Relaxed structures from a DFT study of these cases:
- ethanol adsorbed on TiN(111), with a full layer of O in the places of the next N, and H on one O in three
- the reaction OH* + EtOH → OEt* + H2O (EtOH = ethanol) on TiN(111), with a full layer of O in the places of the next N, and H on one O in three

They can include metastable forms and reference structures, such as a clean host or a free molecule. Learned potentials proposed many of the starting structures, and made any amorphous part.

A slab (C2H10N36O25Ti48), relaxed in r2SCAN+rVV10 with the first 48 atoms held:
121
Lattice="10.3475 0 0 -5.1737 8.9612 0 0 0 30" pbc="T T F"
O 1.725 0 6
O 6.898 0 6
O -0.862 1.494 6
O 4.312 1.494 6
O 1.725 2.987 6
O 6.898 2.987 6
O -0.862 4.481 6
O 4.312 4.481 6
O -3.449 5.974 6
O 1.725 5.974 6
O -0.862 7.468 6
O 4.312 7.468 6
Ti 3.449 0 6.95
Ti 8.623 0 6.95
Ti 0.862 1.494 6.95
Ti 6.036 1.494 6.95
Ti -1.725 2.987 6.95
Ti 3.449 2.987 6.95
Ti 0.862 4.481 6.95
Ti 6.036 4.481 6.95
Ti -1.725 5.974 6.95
Ti 3.449 5.974 6.95
Ti -4.312 7.468 6.95
Ti 0.862 7.468 6.95
N 0 0 8.17
N 5.174 0 8.17
N 2.587 1.494 8.17
N 7.761 1.494 8.17
N 0 2.987 8.17
N 5.174 2.987 8.17
N -2.587 4.481 8.17
N 2.587 4.481 8.17
N 0 5.974 8.17
N 5.174 5.974 8.17
N -2.587 7.468 8.17
N 2.587 7.468 8.17
Ti 1.725 0 9.389
Ti 6.898 0 9.389
Ti -0.862 1.494 9.389
Ti 4.312 1.494 9.389
Ti 1.725 2.987 9.389
Ti 6.898 2.987 9.389
Ti -0.862 4.481 9.389
Ti 4.312 4.481 9.389
Ti -3.449 5.974 9.389
Ti 1.725 5.974 9.389
Ti -0.862 7.468 9.389
Ti 4.312 7.468 9.389
N 0.86 1.497 10.611
N 6.035 1.497 10.614
N -1.72 2.988 10.615
N 3.454 2.986 10.612
N 0.859 4.476 10.614
N 6.034 4.477 10.611
N -1.726 5.976 10.612
N 3.446 5.977 10.612
N -4.308 7.468 10.611
N 0.866 7.467 10.613
N -1.726 8.958 10.611
N 3.445 8.957 10.61
Ti 5.172 -0.001 11.834
Ti 10.342 0 11.829
Ti 2.584 1.495 11.832
Ti 7.763 1.491 11.838
Ti 5.176 2.988 11.85
Ti 2.587 4.479 11.834
Ti 7.758 4.478 11.836
Ti -0.003 5.973 11.834
Ti 5.17 5.976 11.833
Ti -2.586 7.467 11.849
Ti 0.003 2.984 11.853
Ti 2.588 7.468 11.852
N -0.856 1.502 13.069
N 4.316 1.5 13.07
N 1.713 2.988 13.066
N 6.885 2.984 13.069
N -0.86 4.473 13.072
N 4.317 4.468 13.068
N -3.439 5.977 13.061
N 1.731 5.983 13.067
N -0.876 7.465 13.07
N 4.295 7.467 13.065
N 1.732 8.95 13.068
N -3.442 8.954 13.058
Ti 0.902 1.425 14.24
Ti 6.081 1.421 14.25
Ti 3.365 2.979 14.25
Ti 8.543 2.985 14.249
Ti 0.903 4.549 14.248
Ti 6.075 4.55 14.248
Ti 0.782 7.465 14.245
Ti 5.975 7.457 14.217
Ti 3.488 0.055 14.264
Ti 8.669 0.065 14.251
Ti -1.69 5.916 14.275
Ti 3.493 5.902 14.25
O 5.176 -0.001 15.265
O 2.582 1.484 15.269
O 7.763 1.489 15.27
O 2.588 4.478 15.267
O 7.757 4.478 15.272
O 0.003 5.97 15.269
O 5.176 5.974 15.265
O -5.165 8.955 15.296
O 0.002 2.986 15.381
O 5.173 2.985 15.381
O -2.591 7.471 15.356
O 2.586 7.465 15.384
H 0.008 2.999 16.343
H 5.17 2.975 16.344
H 2.545 7.468 16.346
H -2.847 7.603 16.319
H -4.385 8.598 16.979
H 7.103 5.471 17.551
H 5 6.759 17.601
O -3.77 8.109 17.558
C 5.836 7.076 18.232
C 6.761 5.911 18.491
H 6.242 5.14 19.065
H -2.716 6.234 19.064
H 5.444 7.484 19.169

A slab (C2H10N36O25Ti48), relaxed in r2SCAN+rVV10 with the first 48 atoms held:
121
Lattice="10.3475 0 0 -5.1737 8.9612 0 0 0 30" pbc="T T F"
O 1.725 0 6
O 6.898 0 6
O -0.862 1.494 6
O 4.312 1.494 6
O 1.725 2.987 6
O 6.898 2.987 6
O -0.862 4.481 6
O 4.312 4.481 6
O -3.449 5.974 6
O 1.725 5.974 6
O -0.862 7.468 6
O 4.312 7.468 6
Ti 3.449 0 6.95
Ti 8.623 0 6.95
Ti 0.862 1.494 6.95
Ti 6.036 1.494 6.95
Ti -1.725 2.987 6.95
Ti 3.449 2.987 6.95
Ti 0.862 4.481 6.95
Ti 6.036 4.481 6.95
Ti -1.725 5.974 6.95
Ti 3.449 5.974 6.95
Ti -4.312 7.468 6.95
Ti 0.862 7.468 6.95
N 0 0 8.17
N 5.174 0 8.17
N 2.587 1.494 8.17
N 7.761 1.494 8.17
N 0 2.987 8.17
N 5.174 2.987 8.17
N -2.587 4.481 8.17
N 2.587 4.481 8.17
N 0 5.974 8.17
N 5.174 5.974 8.17
N -2.587 7.468 8.17
N 2.587 7.468 8.17
Ti 1.725 0 9.389
Ti 6.898 0 9.389
Ti -0.862 1.494 9.389
Ti 4.312 1.494 9.389
Ti 1.725 2.987 9.389
Ti 6.898 2.987 9.389
Ti -0.862 4.481 9.389
Ti 4.312 4.481 9.389
Ti -3.449 5.974 9.389
Ti 1.725 5.974 9.389
Ti -0.862 7.468 9.389
Ti 4.312 7.468 9.389
N 0.86 1.496 10.611
N 6.035 1.497 10.613
N -1.721 2.987 10.614
N 3.454 2.987 10.613
N 0.859 4.476 10.613
N 6.034 4.477 10.613
N -1.727 5.977 10.612
N 3.445 5.977 10.611
N -4.308 7.468 10.611
N 0.866 7.467 10.613
N -1.726 8.957 10.611
N 3.446 8.957 10.612
Ti 5.172 0 11.833
Ti 10.343 0.001 11.83
Ti 2.585 1.495 11.831
Ti 7.762 1.491 11.837
Ti 5.176 2.987 11.849
Ti 2.585 4.479 11.834
Ti 7.76 4.48 11.835
Ti -0.003 5.974 11.835
Ti 5.17 5.975 11.831
Ti -2.586 7.467 11.849
Ti 0.003 2.983 11.852
Ti 2.587 7.467 11.852
N -0.858 1.502 13.068
N 4.317 1.501 13.068
N 1.712 2.987 13.066
N 6.885 2.986 13.068
N -0.859 4.474 13.072
N 4.318 4.467 13.067
N -3.439 5.978 13.062
N 1.731 5.983 13.068
N -0.876 7.464 13.068
N 4.296 7.467 13.065
N 1.731 8.948 13.069
N -3.443 8.953 13.057
Ti 0.901 1.424 14.238
Ti 6.08 1.421 14.25
Ti 3.366 2.979 14.248
Ti 8.541 2.985 14.247
Ti 0.903 4.548 14.248
Ti 0.782 7.466 14.248
Ti 5.973 7.455 14.222
Ti 3.487 0.052 14.252
Ti 8.668 0.064 14.252
Ti 6.075 4.552 14.252
Ti -1.691 5.916 14.279
Ti 3.492 5.901 14.25
O 5.173 0 15.268
O 2.584 1.484 15.27
O 7.762 1.49 15.27
O 2.587 4.477 15.268
O 7.758 4.475 15.268
O 0.003 5.97 15.269
O 5.172 5.976 15.262
O -5.164 8.954 15.297
O 0 2.986 15.382
O 5.174 2.985 15.381
O -2.592 7.472 15.355
O 2.587 7.463 15.382
H -0.017 3.012 16.344
H 5.181 2.993 16.343
H 2.579 7.451 16.345
H -2.825 7.642 16.319
H -4.398 8.58 16.993
H 2.051 1.273 17.646
O -3.683 8.237 17.562
H -1.07 8.866 17.627
C 2.099 0.373 18.265
C 3.538 0.016 18.555
H -1.581 8.042 19.114
H 1.543 0.545 19.193
H 4.007 0.799 19.153

A slab (C2H10N36O25Ti48), relaxed in r2SCAN+rVV10 with the first 48 atoms held:
121
Lattice="10.3475 0 0 -5.1737 8.9612 0 0 0 30" pbc="T T F"
O 1.725 0 6
O 6.898 0 6
O -0.862 1.494 6
O 4.312 1.494 6
O 1.725 2.987 6
O 6.898 2.987 6
O -0.862 4.481 6
O 4.312 4.481 6
O -3.449 5.974 6
O 1.725 5.974 6
O -0.862 7.468 6
O 4.312 7.468 6
Ti 3.449 0 6.95
Ti 8.623 0 6.95
Ti 0.862 1.494 6.95
Ti 6.036 1.494 6.95
Ti -1.725 2.987 6.95
Ti 3.449 2.987 6.95
Ti 0.862 4.481 6.95
Ti 6.036 4.481 6.95
Ti -1.725 5.974 6.95
Ti 3.449 5.974 6.95
Ti -4.312 7.468 6.95
Ti 0.862 7.468 6.95
N 0 0 8.17
N 5.174 0 8.17
N 2.587 1.494 8.17
N 7.761 1.494 8.17
N 0 2.987 8.17
N 5.174 2.987 8.17
N -2.587 4.481 8.17
N 2.587 4.481 8.17
N 0 5.974 8.17
N 5.174 5.974 8.17
N -2.587 7.468 8.17
N 2.587 7.468 8.17
Ti 1.725 0 9.389
Ti 6.898 0 9.389
Ti -0.862 1.494 9.389
Ti 4.312 1.494 9.389
Ti 1.725 2.987 9.389
Ti 6.898 2.987 9.389
Ti -0.862 4.481 9.389
Ti 4.312 4.481 9.389
Ti -3.449 5.974 9.389
Ti 1.725 5.974 9.389
Ti -0.862 7.468 9.389
Ti 4.312 7.468 9.389
N 0.86 1.497 10.611
N 6.035 1.497 10.613
N -1.72 2.986 10.613
N 3.454 2.987 10.611
N 0.859 4.477 10.613
N 6.034 4.477 10.612
N -1.727 5.976 10.611
N 3.446 5.977 10.613
N -4.308 7.467 10.611
N 0.866 7.468 10.613
N -1.726 8.958 10.611
N 3.446 8.956 10.611
Ti 5.173 0 11.834
Ti 2.586 1.497 11.829
Ti 7.762 1.491 11.837
Ti 2.586 4.478 11.834
Ti 7.759 4.477 11.833
Ti -0.001 5.974 11.834
Ti 5.171 5.976 11.832
Ti -2.586 7.466 11.848
Ti 5.17 8.96 11.83
Ti 0.003 2.985 11.852
Ti 5.175 2.987 11.851
Ti 2.587 7.468 11.853
N -0.857 1.501 13.067
N 4.317 1.503 13.068
N 1.712 2.987 13.066
N 6.884 2.983 13.068
N -0.86 4.473 13.07
N 4.316 4.467 13.068
N -3.441 5.98 13.063
N 1.731 5.983 13.067
N -0.874 7.462 13.065
N 4.298 7.467 13.068
N 1.733 8.949 13.07
N -3.446 8.952 13.057
Ti 3.485 0.051 14.239
Ti 0.901 1.423 14.239
Ti 8.541 2.984 14.246
Ti 0.902 4.55 14.246
Ti 6.077 4.55 14.247
Ti 0.78 7.466 14.247
Ti 5.968 7.459 14.241
Ti 8.673 0.064 14.254
Ti 6.078 1.418 14.253
Ti 3.364 2.978 14.251
Ti -1.691 5.912 14.271
Ti 3.491 5.901 14.251
O 2.58 1.48 15.278
O 7.762 1.49 15.271
O 2.585 4.477 15.269
O 7.759 4.474 15.267
O 0.001 5.972 15.273
O 5.173 5.971 15.263
O -2.592 7.463 15.345
O -5.156 8.959 15.288
O -0.006 8.959 15.271
O -0.002 2.988 15.38
O 5.173 2.986 15.382
O 2.588 7.465 15.383
H -0.024 3.024 16.341
H 5.191 3.018 16.344
H 2.589 7.463 16.346
H -2.734 7.644 16.323
H 1.446 0.078 17.256
H 3.565 0.808 17.447
H -0.641 7.486 17.552
O -3.145 8.388 17.672
C 3.202 0.091 18.189
C -0.932 7.997 18.472
H -0.04 8.462 18.897
H 2.924 0.63 19.101
H -1.311 7.261 19.182

A slab (C2H10N36O25Ti48), relaxed in r2SCAN+rVV10 with the first 48 atoms held:
121
Lattice="10.3475 0 0 -5.1737 8.9612 0 0 0 30" pbc="T T F"
O 1.725 0 6
O 6.898 0 6
O -0.862 1.494 6
O 4.312 1.494 6
O 1.725 2.987 6
O 6.898 2.987 6
O -0.862 4.481 6
O 4.312 4.481 6
O -3.449 5.974 6
O 1.725 5.974 6
O -0.862 7.468 6
O 4.312 7.468 6
Ti 3.449 0 6.95
Ti 8.623 0 6.95
Ti 0.862 1.494 6.95
Ti 6.036 1.494 6.95
Ti -1.725 2.987 6.95
Ti 3.449 2.987 6.95
Ti 0.862 4.481 6.95
Ti 6.036 4.481 6.95
Ti -1.725 5.974 6.95
Ti 3.449 5.974 6.95
Ti -4.312 7.468 6.95
Ti 0.862 7.468 6.95
N 0 0 8.17
N 5.174 0 8.17
N 2.587 1.494 8.17
N 7.761 1.494 8.17
N 0 2.987 8.17
N 5.174 2.987 8.17
N -2.587 4.481 8.17
N 2.587 4.481 8.17
N 0 5.974 8.17
N 5.174 5.974 8.17
N -2.587 7.468 8.17
N 2.587 7.468 8.17
Ti 1.725 0 9.389
Ti 6.898 0 9.389
Ti -0.862 1.494 9.389
Ti 4.312 1.494 9.389
Ti 1.725 2.987 9.389
Ti 6.898 2.987 9.389
Ti -0.862 4.481 9.389
Ti 4.312 4.481 9.389
Ti -3.449 5.974 9.389
Ti 1.725 5.974 9.389
Ti -0.862 7.468 9.389
Ti 4.312 7.468 9.389
N 0.86 1.497 10.612
N 6.034 1.497 10.613
N -1.721 2.988 10.614
N 3.454 2.987 10.613
N 0.86 4.477 10.613
N 6.035 4.477 10.612
N -1.727 5.977 10.611
N 3.445 5.977 10.611
N -4.307 7.468 10.611
N 0.865 7.467 10.614
N -1.726 8.957 10.61
N 3.445 8.957 10.611
Ti 5.17 0 11.833
Ti 10.343 0 11.828
Ti 2.586 1.494 11.831
Ti 7.761 1.492 11.836
Ti 5.176 2.988 11.849
Ti -2.587 4.48 11.836
Ti 2.586 4.48 11.834
Ti -0.004 5.972 11.836
Ti 5.17 5.976 11.831
Ti -2.586 7.466 11.849
Ti 0.003 2.984 11.851
Ti 2.588 7.468 11.852
N -0.857 1.502 13.067
N 4.316 1.501 13.07
N 1.712 2.987 13.066
N 6.886 2.985 13.069
N -0.859 4.473 13.073
N 4.317 4.467 13.067
N -3.44 5.977 13.061
N 1.731 5.983 13.067
N -0.876 7.466 13.069
N 4.295 7.468 13.064
N 1.731 8.949 13.066
N -3.441 8.954 13.057
Ti 8.668 0.065 14.249
Ti 0.903 1.424 14.238
Ti 6.08 1.421 14.249
Ti 8.542 2.987 14.249
Ti 3.492 5.902 14.247
Ti 0.781 7.466 14.246
Ti 5.975 7.457 14.214
Ti 3.488 0.054 14.263
Ti 3.365 2.979 14.25
Ti 0.903 4.55 14.25
Ti 6.074 4.55 14.25
Ti -1.689 5.919 14.274
O 5.176 0.001 15.264
O 2.581 1.485 15.267
O 7.762 1.49 15.269
O 2.588 4.478 15.268
O 7.756 4.478 15.272
O 0.004 5.97 15.269
O 5.175 5.975 15.264
O -5.165 8.955 15.294
O 0.003 2.984 15.38
O 5.173 2.984 15.381
O -2.591 7.472 15.356
O 2.586 7.465 15.383
H 0.018 2.981 16.342
H 5.173 2.969 16.343
H 2.547 7.465 16.344
H -2.851 7.606 16.318
H -4.402 8.58 16.982
H -3.138 5.493 17.6
H 5.055 6.689 17.598
O -3.773 8.103 17.557
C 5.866 7.05 18.236
C 6.837 5.932 18.528
H 6.346 5.148 19.107
H -2.663 6.304 19.106
H 5.441 7.455 19.161

A slab (C2H10N36O25Ti48), relaxed in r2SCAN+rVV10 with the first 48 atoms held:
121
Lattice="10.3475 0 0 -5.1737 8.9612 0 0 0 30" pbc="T T F"
O 1.725 0 6
O 6.898 0 6
O -0.862 1.494 6
O 4.312 1.494 6
O 1.725 2.987 6
O 6.898 2.987 6
O -0.862 4.481 6
O 4.312 4.481 6
O -3.449 5.974 6
O 1.725 5.974 6
O -0.862 7.468 6
O 4.312 7.468 6
Ti 3.449 0 6.95
Ti 8.623 0 6.95
Ti 0.862 1.494 6.95
Ti 6.036 1.494 6.95
Ti -1.725 2.987 6.95
Ti 3.449 2.987 6.95
Ti 0.862 4.481 6.95
Ti 6.036 4.481 6.95
Ti -1.725 5.974 6.95
Ti 3.449 5.974 6.95
Ti -4.312 7.468 6.95
Ti 0.862 7.468 6.95
N 0 0 8.17
N 5.174 0 8.17
N 2.587 1.494 8.17
N 7.761 1.494 8.17
N 0 2.987 8.17
N 5.174 2.987 8.17
N -2.587 4.481 8.17
N 2.587 4.481 8.17
N 0 5.974 8.17
N 5.174 5.974 8.17
N -2.587 7.468 8.17
N 2.587 7.468 8.17
Ti 1.725 0 9.389
Ti 6.898 0 9.389
Ti -0.862 1.494 9.389
Ti 4.312 1.494 9.389
Ti 1.725 2.987 9.389
Ti 6.898 2.987 9.389
Ti -0.862 4.481 9.389
Ti 4.312 4.481 9.389
Ti -3.449 5.974 9.389
Ti 1.725 5.974 9.389
Ti -0.862 7.468 9.389
Ti 4.312 7.468 9.389
N 0.86 1.497 10.613
N 6.033 1.497 10.613
N -1.72 2.985 10.612
N 3.453 2.987 10.613
N 0.861 4.475 10.612
N 6.034 4.477 10.611
N -1.727 5.977 10.611
N 3.448 5.978 10.614
N -4.308 7.467 10.612
N 0.866 7.467 10.611
N -1.727 8.958 10.612
N 3.447 8.956 10.612
Ti 5.175 -0.001 11.831
Ti 2.586 1.492 11.835
Ti 7.759 1.491 11.835
Ti 5.173 2.99 11.85
Ti -2.585 4.477 11.832
Ti 2.586 4.481 11.837
Ti 0.002 5.97 11.828
Ti 5.173 5.973 11.838
Ti -2.588 7.468 11.849
Ti 5.174 8.958 11.834
Ti 0.001 2.988 11.853
Ti 2.584 7.468 11.85
N -0.857 1.502 13.066
N 4.315 1.501 13.069
N 1.711 2.988 13.068
N 6.883 2.984 13.067
N -0.855 4.466 13.064
N 4.317 4.469 13.07
N -3.451 5.984 13.063
N 1.73 5.982 13.066
N -0.873 7.47 13.058
N 4.304 7.467 13.073
N -3.445 8.947 13.07
N 1.732 8.951 13.064
Ti 8.663 0.068 14.248
Ti 0.901 1.423 14.248
Ti 6.071 1.416 14.25
Ti 3.365 2.99 14.25
Ti 8.54 2.984 14.247
Ti 0.897 4.552 14.25
Ti -1.703 5.913 14.22
Ti 0.785 7.468 14.234
Ti 3.477 0.062 14.262
Ti 6.077 4.548 14.25
Ti 3.49 5.904 14.251
Ti 5.969 7.468 14.277
O 10.342 0.001 15.268
O 2.586 1.494 15.265
O 7.758 1.491 15.267
O -2.585 4.479 15.263
O 2.582 4.481 15.271
O -0.007 5.983 15.291
O 5.174 5.968 15.271
O -0.005 8.95 15.268
O -0.004 2.985 15.384
O 5.172 2.983 15.381
O -2.579 7.464 15.365
O 2.584 7.468 15.381
H -0.002 2.956 16.346
H 5.163 2.973 16.343
H -2.344 7.352 16.33
H 2.585 7.483 16.344
H -0.648 6.631 16.906
H -2.241 5.007 17.556
O -1.32 6.87 17.575
H 0.241 4.716 17.905
C -1.672 5.647 18.24
C -0.436 4.928 18.738
H -2.321 5.934 19.069
H -0.704 3.983 19.215
H 0.109 5.538 19.461

A slab (C2H10N36O25Ti48), relaxed in r2SCAN+rVV10 with the first 48 atoms held:
121
Lattice="10.3475 0 0 -5.1737 8.9612 0 0 0 30" pbc="T T F"
O 1.725 0 6
O 6.898 0 6
O -0.862 1.494 6
O 4.312 1.494 6
O 1.725 2.987 6
O 6.898 2.987 6
O -0.862 4.481 6
O 4.312 4.481 6
O -3.449 5.974 6
O 1.725 5.974 6
O -0.862 7.468 6
O 4.312 7.468 6
Ti 3.449 0 6.95
Ti 8.623 0 6.95
Ti 0.862 1.494 6.95
Ti 6.036 1.494 6.95
Ti -1.725 2.987 6.95
Ti 3.449 2.987 6.95
Ti 0.862 4.481 6.95
Ti 6.036 4.481 6.95
Ti -1.725 5.974 6.95
Ti 3.449 5.974 6.95
Ti -4.312 7.468 6.95
Ti 0.862 7.468 6.95
N 0 0 8.17
N 5.174 0 8.17
N 2.587 1.494 8.17
N 7.761 1.494 8.17
N 0 2.987 8.17
N 5.174 2.987 8.17
N -2.587 4.481 8.17
N 2.587 4.481 8.17
N 0 5.974 8.17
N 5.174 5.974 8.17
N -2.587 7.468 8.17
N 2.587 7.468 8.17
Ti 1.725 0 9.389
Ti 6.898 0 9.389
Ti -0.862 1.494 9.389
Ti 4.312 1.494 9.389
Ti 1.725 2.987 9.389
Ti 6.898 2.987 9.389
Ti -0.862 4.481 9.389
Ti 4.312 4.481 9.389
Ti -3.449 5.974 9.389
Ti 1.725 5.974 9.389
Ti -0.862 7.468 9.389
Ti 4.312 7.468 9.389
N 0.86 1.496 10.612
N 6.032 1.497 10.612
N -1.721 2.987 10.611
N 3.453 2.987 10.613
N 0.861 4.477 10.611
N 6.033 4.476 10.611
N -1.727 5.977 10.612
N 3.448 5.977 10.613
N -4.308 7.468 10.614
N 0.867 7.467 10.612
N -1.728 8.957 10.613
N 3.447 8.957 10.612
Ti 2.584 1.493 11.836
Ti 7.757 1.494 11.83
Ti 0.001 2.987 11.85
Ti 2.585 4.481 11.834
Ti 7.756 4.481 11.83
Ti -0.002 5.976 11.831
Ti 5.175 5.971 11.837
Ti 2.589 7.468 11.849
Ti -0.001 8.959 11.833
Ti 5.173 8.96 11.834
Ti 5.174 2.987 11.852
Ti -2.585 7.464 11.851
N -0.852 1.497 13.062
N 4.318 1.502 13.068
N 1.712 2.983 13.069
N 6.883 2.987 13.064
N -0.857 4.473 13.057
N 4.318 4.468 13.07
N -3.445 5.982 13.068
N 1.73 5.982 13.068
N -0.875 7.468 13.066
N 4.297 7.465 13.069
N 1.731 8.948 13.066
N -3.446 8.955 13.072
Ti 3.49 0.068 14.248
Ti 6.079 1.42 14.248
Ti 8.56 2.976 14.222
Ti -1.687 5.904 14.238
Ti 0.778 7.459 14.248
Ti 5.954 7.467 14.247
Ti 8.662 0.072 14.251
Ti 0.895 1.435 14.277
Ti 3.368 2.986 14.251
Ti 0.899 4.531 14.25
Ti 6.082 4.546 14.252
Ti 3.493 5.901 14.252
O 2.59 1.488 15.269
O 7.759 1.495 15.261
O -2.576 4.473 15.297
O 2.585 4.481 15.27
O -0.003 5.966 15.268
O 5.176 5.97 15.27
O 0 8.957 15.267
O 5.17 8.956 15.268
O -0.006 2.99 15.354
O 5.176 2.982 15.382
O -2.587 7.467 15.382
O 2.586 7.466 15.381
H 5.182 2.965 16.344
H -0.242 3.149 16.319
H -2.602 7.492 16.343
H 2.599 7.485 16.343
H -1.797 4.104 17.007
O -1.091 3.734 17.57
H -0.393 5.689 17.632
H 1.545 4.153 17.743
C -0.438 4.805 18.275
C 0.954 4.349 18.642
H 0.915 3.439 19.242
H -1.022 5.043 19.172
H 1.462 5.122 19.222

A slab (C2H8N36O24Ti48), relaxed in r2SCAN+rVV10 with the first 48 atoms held:
118
Lattice="10.3475 0 0 -5.1737 8.9612 0 0 0 30" pbc="T T F"
O 1.725 0 6
O 6.898 0 6
O -0.862 1.494 6
O 4.311 1.494 6
O 1.725 2.987 6
O 6.898 2.987 6
O -0.862 4.481 6
O 4.311 4.481 6
O -3.449 5.974 6
O 1.725 5.974 6
O -0.862 7.468 6
O 4.312 7.468 6
Ti 3.449 0 6.95
Ti 8.623 0 6.95
Ti 0.862 1.494 6.95
Ti 6.036 1.494 6.95
Ti -1.725 2.987 6.95
Ti 3.449 2.987 6.95
Ti 0.862 4.481 6.95
Ti 6.036 4.481 6.95
Ti -1.725 5.974 6.95
Ti 3.449 5.974 6.95
Ti -4.311 7.468 6.95
Ti 0.862 7.468 6.95
N 0 0 8.169
N 5.174 0 8.169
N 2.587 1.494 8.169
N 7.761 1.494 8.169
N 0 2.987 8.169
N 5.174 2.987 8.169
N -2.587 4.481 8.169
N 2.587 4.481 8.169
N 0 5.974 8.169
N 5.174 5.974 8.169
N -2.587 7.468 8.169
N 2.587 7.468 8.169
Ti 1.725 0 9.389
Ti 6.898 0 9.389
Ti -0.862 1.494 9.389
Ti 4.311 1.494 9.389
Ti 1.725 2.987 9.389
Ti 6.898 2.987 9.389
Ti -0.862 4.481 9.389
Ti 4.311 4.481 9.389
Ti -3.449 5.974 9.389
Ti 1.725 5.974 9.389
Ti -0.862 7.468 9.389
Ti 4.312 7.468 9.389
N 0.859 1.497 10.611
N 6.033 1.496 10.612
N -1.72 2.987 10.612
N 3.453 2.987 10.613
N 0.861 4.477 10.612
N 6.032 4.476 10.611
N -1.726 5.977 10.613
N 3.447 5.977 10.612
N -4.308 7.466 10.61
N 0.866 7.468 10.611
N -1.727 8.956 10.613
N 3.446 8.956 10.611
Ti 2.585 1.492 11.833
Ti 7.759 1.492 11.83
Ti 0.001 2.989 11.847
Ti 5.176 2.984 11.847
Ti 2.587 4.482 11.838
Ti 7.759 4.478 11.832
Ti 0.001 5.975 11.837
Ti 5.173 5.972 11.835
Ti -2.592 7.468 11.849
Ti 2.586 7.465 11.85
Ti 0 8.96 11.835
Ti 5.174 8.957 11.83
N -0.855 1.501 13.062
N 4.317 1.502 13.066
N 1.71 2.985 13.065
N 6.883 2.986 13.066
N -0.858 4.467 13.065
N 4.316 4.473 13.069
N -3.444 5.983 13.067
N 1.73 5.983 13.07
N -0.872 7.467 13.069
N 4.299 7.463 13.063
N -3.442 8.948 13.067
N 1.727 8.949 13.063
Ti 8.653 0.055 14.235
Ti 0.903 1.419 14.247
Ti 6.076 1.421 14.247
Ti 3.368 2.986 14.244
Ti 8.539 2.983 14.245
Ti 0.9 4.544 14.247
Ti -1.686 5.901 14.246
Ti 5.954 7.468 14.247
Ti 3.495 0.066 14.251
Ti 6.071 4.554 14.251
Ti 3.477 5.919 14.262
Ti 0.8 7.46 14.26
O 2.586 1.49 15.265
O 7.76 1.488 15.263
O 2.584 4.47 15.261
O 7.759 4.476 15.266
O -0.008 5.968 15.265
O 5.17 5.976 15.274
O 0.005 8.958 15.273
O 5.169 8.959 15.263
O -0.003 2.983 15.379
O 5.172 2.985 15.381
O -2.587 7.465 15.381
O 2.593 7.481 15.415
H -0.009 2.973 16.341
H 5.171 2.978 16.343
H -2.587 7.46 16.343
C 2.686 7.698 16.853
H 3.741 7.891 17.065
H 2.116 8.607 17.062
H 2.751 5.626 17.444
H 1.125 6.322 17.411
C 2.17 6.525 17.647
H 2.251 6.764 18.71
